Relaxed surfaces of Ca8Te9Sn2 (R-3m)

Miller indices refer to the conventional cell with roughly a = 4.6 Å, c = 105.4 Å. A slab's termination, or an adsorbate's site, needn't be the most stable one. Unless it was free, the lattice is the bulk crystal's, which may come from another functional.

A (0 1 -1 20) slab (32 Ca, 8 Sn and 36 Te atoms), relaxed in r2SCAN:
76
Lattice="4.5836 0 0 0 44.0283 0 0 0 27.1922" pbc="T T F"
Sn 0 27.353 7.642
Te 2.292 21.537 8.611
Te 2.292 29.107 8.626
Te 2.292 33.777 8.616
Te 2.292 38.315 8.685
Te 2.292 42.847 8.734
Te 2.292 3.354 8.778
Te 2.292 7.894 8.822
Te 2.292 12.44 8.847
Ca 0 31.617 8.837
Te 2.292 17.031 8.904
Ca 0 36.085 8.881
Ca 0 40.595 8.924
Ca 0 1.096 8.966
Ca 0 5.64 9.006
Ca 0 10.203 9.039
Ca 0 14.793 9.062
Ca 0 19.431 9.177
Sn 0 25.31 9.881
Sn 2.292 23.643 10.413
Ca 2.292 29.186 11.891
Te 0 31.503 11.88
Ca 2.292 33.749 11.873
Ca 2.292 38.282 11.902
Ca 2.292 42.813 11.937
Ca 2.292 3.32 11.974
Ca 2.292 7.86 12.009
Ca 2.292 12.406 12.031
Te 0 27.131 11.996
Te 0 36.014 11.961
Te 0 40.542 12.014
Te 0 1.046 12.06
Te 0 5.58 12.106
Te 0 10.11 12.149
Ca 2.292 16.962 12.099
Te 0 14.615 12.154
Te 0 19.056 12.207
Sn 2.292 22.635 13.171
Sn 0 21.172 14.021
Te 2.292 24.751 14.985
Te 2.292 29.192 15.038
Te 2.292 33.696 15.043
Ca 0 26.844 15.093
Te 2.292 38.227 15.086
Te 2.292 42.76 15.132
Te 2.292 3.264 15.178
Te 2.292 7.792 15.231
Te 2.292 16.676 15.196
Ca 0 31.401 15.161
Ca 0 35.947 15.183
Ca 0 40.487 15.218
Ca 0 0.994 15.255
Ca 0 5.525 15.29
Ca 0 10.057 15.32
Te 2.292 12.303 15.312
Ca 0 14.62 15.301
Sn 0 20.164 16.779
Sn 2.292 18.496 17.311
Ca 2.292 24.375 18.015
Ca 2.292 29.014 18.13
Ca 2.292 33.604 18.153
Ca 2.292 38.167 18.186
Ca 2.292 42.711 18.226
Ca 2.292 3.212 18.268
Ca 2.292 7.721 18.311
Te 0 26.776 18.288
Te 0 31.366 18.345
Ca 2.292 12.189 18.355
Te 0 35.913 18.37
Te 0 40.452 18.414
Te 0 0.959 18.458
Te 0 5.492 18.507
Te 0 10.029 18.576
Te 0 14.7 18.566
Te 0 22.27 18.581
Sn 2.292 16.453 19.55

A (0 1 -1 17) slab (32 Ca, 8 Sn and 36 Te atoms), relaxed in r2SCAN with the first 34 atoms held:
76
Lattice="4.5836 0 0 2.2918 41.763 0 0 0 27.3803" pbc="T T F"
Te 4.584 23.163 11.207
Ca 2.292 20.919 11.342
Te 4.584 18.674 11.477
Ca 2.292 16.428 11.612
Te 4.584 14.183 11.748
Sn 2.292 31.309 11.702
Ca 2.292 11.938 11.883
Te 4.584 9.693 12.018
Ca 2.292 7.448 12.153
Te 4.584 5.202 12.288
Sn 4.584 29.84 12.333
Ca 2.292 2.957 12.423
Te 4.584 0.712 12.559
Ca 4.584 40.23 12.694
Te 2.292 37.985 12.829
Ca 4.584 35.729 12.958
Te 2.292 33.622 13.181
Te 2.292 25.388 14.199
Ca 4.584 23.281 14.423
Te 2.292 21.025 14.551
Ca 4.584 18.781 14.687
Te 2.292 16.535 14.822
Ca 4.584 14.29 14.957
Sn 4.584 29.171 15.047
Te 2.292 12.045 15.092
Ca 4.584 9.8 15.227
Te 2.292 7.555 15.362
Ca 4.584 5.31 15.498
Te 2.292 3.064 15.633
Sn 2.292 27.702 15.678
Ca 4.584 0.819 15.768
Te 4.584 40.337 15.903
Ca 2.292 38.092 16.038
Te 4.584 35.847 16.174
Te 2.292 29.701 7.277
Te 2.292 25.27 7.82
Ca 4.584 27.595 7.854
Sn 4.584 33.523 7.962
Te 2.292 20.748 8.106
Ca 4.584 23.018 8.113
Te 2.292 16.246 8.375
Ca 4.584 18.507 8.397
Te 2.292 11.753 8.645
Ca 4.584 14.01 8.669
Te 2.292 7.27 8.914
Ca 4.584 9.522 8.939
Sn 2.292 31.952 8.875
Te 2.292 2.799 9.182
Ca 4.584 5.046 9.21
Ca 4.584 0.587 9.48
Te 4.584 40.113 9.453
Te 4.584 35.743 9.721
Ca 2.292 37.916 9.707
Te 4.584 27.504 10.918
Ca 2.292 25.392 11.025
Ca 2.292 33.619 16.356
Te 4.584 31.507 16.462
Ca 2.292 21.095 17.673
Te 4.584 23.268 17.659
Ca 2.292 16.661 17.9
Te 4.584 18.898 17.928
Ca 2.292 12.202 18.171
Te 4.584 14.449 18.198
Ca 2.292 7.725 18.441
Te 4.584 9.977 18.466
Sn 2.292 27.058 18.505
Ca 2.292 3.238 18.712
Te 4.584 5.494 18.735
Te 4.584 1.002 19.005
Ca 4.584 40.504 18.984
Ca 4.584 35.993 19.267
Te 2.292 38.263 19.274
Sn 4.584 25.488 19.419
Ca 4.584 31.416 19.526
Te 2.292 33.741 19.56
Te 2.292 29.31 20.103

A (0 1 -1 11) slab (48 Ca, 12 Sn and 54 Te atoms), relaxed in r2SCAN with the first 42 atoms held:
114
Lattice="9.1672 0 0 2.2918 38.0791 0 0 0 26.0485" pbc="T T F"
Ca 2.292 3.525 11.178
Ca 6.875 3.525 11.178
Te 4.584 27.816 11.202
Te 9.167 27.816 11.202
Te 4.584 1.339 11.706
Te 9.167 1.339 11.706
Ca 2.292 25.629 11.73
Ca 6.875 25.629 11.73
Te 2.292 12.8 12.151
Te 6.875 12.8 12.151
Ca 4.584 37.231 12.233
Ca 9.167 37.231 12.233
Sn 4.584 16.673 12.321
Sn 9.167 16.673 12.321
Te 4.584 23.443 12.257
Te 9.167 23.443 12.257
Ca 4.584 10.765 12.741
Ca 9.167 10.765 12.741
Ca 2.292 21.245 12.78
Ca 6.875 21.245 12.78
Te 2.292 35.045 12.76
Te 6.875 35.045 12.76
Sn 2.292 15.337 13.2
Sn 6.875 15.337 13.2
Te 2.292 8.567 13.264
Te 6.875 8.567 13.264
Ca 4.584 32.858 13.288
Ca 9.167 32.858 13.288
Te 4.584 19.21 13.37
Te 9.167 19.21 13.37
Ca 4.584 6.381 13.791
Ca 9.167 6.381 13.791
Te 2.292 30.671 13.815
Te 6.875 30.671 13.815
Te 2.292 4.194 14.319
Te 6.875 4.194 14.319
Ca 4.584 28.485 14.343
Ca 9.167 28.485 14.343
Ca 4.584 2.008 14.846
Ca 9.167 2.008 14.846
Te 2.292 26.299 14.87
Te 6.875 26.299 14.87
Te 6.87 28.903 7.47
Ca 9.167 4.313 7.88
Sn 2.278 18.279 7.928
Te 2.3 2.568 8.09
Te 6.868 2.567 8.08
Te 9.173 14.314 8.143
Te 4.576 14.303 8.177
Ca 4.868 26.849 8.285
Ca 8.883 26.858 8.283
Te 2.288 25 8.495
Te 6.882 24.583 8.622
Ca 9.167 0.487 8.727
Ca 4.585 0.556 8.716
Ca 2.274 12.386 9.121
Ca 6.893 12.411 9.136
Te 4.6 36.399 9.097
Te 9.151 36.404 9.121
Sn 6.857 17.911 9.191
Ca 9.288 22.706 9.238
Ca 4.469 22.714 9.269
Sn 4.268 16.76 9.407
Sn 9.444 16.762 9.407
Te 4.587 10.143 9.535
Te 6.877 20.639 9.521
Te 9.164 10.08 9.563
Te 2.291 20.595 9.625
Ca 2.294 34.34 9.747
Ca 6.873 34.312 9.748
Te 4.551 32.15 10.163
Te 9.2 32.151 10.155
Ca 2.377 8.015 10.252
Ca 6.791 8.013 10.251
Ca 6.877 30.007 10.393
Te 9.168 5.809 10.538
Te 4.583 5.78 10.669
Ca 2.288 30.115 10.822
Ca 9.171 23.932 15.278
Te 4.585 37.89 15.358
Te 9.166 37.839 15.487
Ca 4.581 24.054 15.718
Ca 2.388 35.699 15.731
Ca 6.777 35.694 15.732
Te 4.584 11.357 15.89
Te 2.255 21.867 15.939
Te 6.909 21.867 15.922
Te 9.166 11.36 15.991
Sn 2.616 15.231 16.11
Sn 6.589 15.231 16.112
Ca 2.352 9.234 16.301
Ca 6.812 9.23 16.303
Sn 9.186 14.088 16.296
Ca 4.581 19.629 16.41
Ca 9.165 19.579 16.394
Te 4.577 33.592 16.478
Te 9.17 33.66 16.485
Ca 2.22 31.468 16.795
Ca 6.943 31.461 16.766
Te 9.176 7.223 16.913
Te 4.572 7.152 16.953
Ca 2.284 4.95 17.309
Ca 6.885 5.017 17.298
Te 2.305 17.682 17.349
Te 6.858 17.686 17.354
Te 4.577 29.533 17.447
Sn 4.596 13.667 17.561
Te 9.173 29.176 17.558
Ca 2.572 27.279 17.784
Ca 6.597 27.288 17.781
Te 4.574 2.95 17.949
Te 9.177 2.954 17.962
Ca 6.873 1.214 18.166
Te 4.591 25.227 18.599
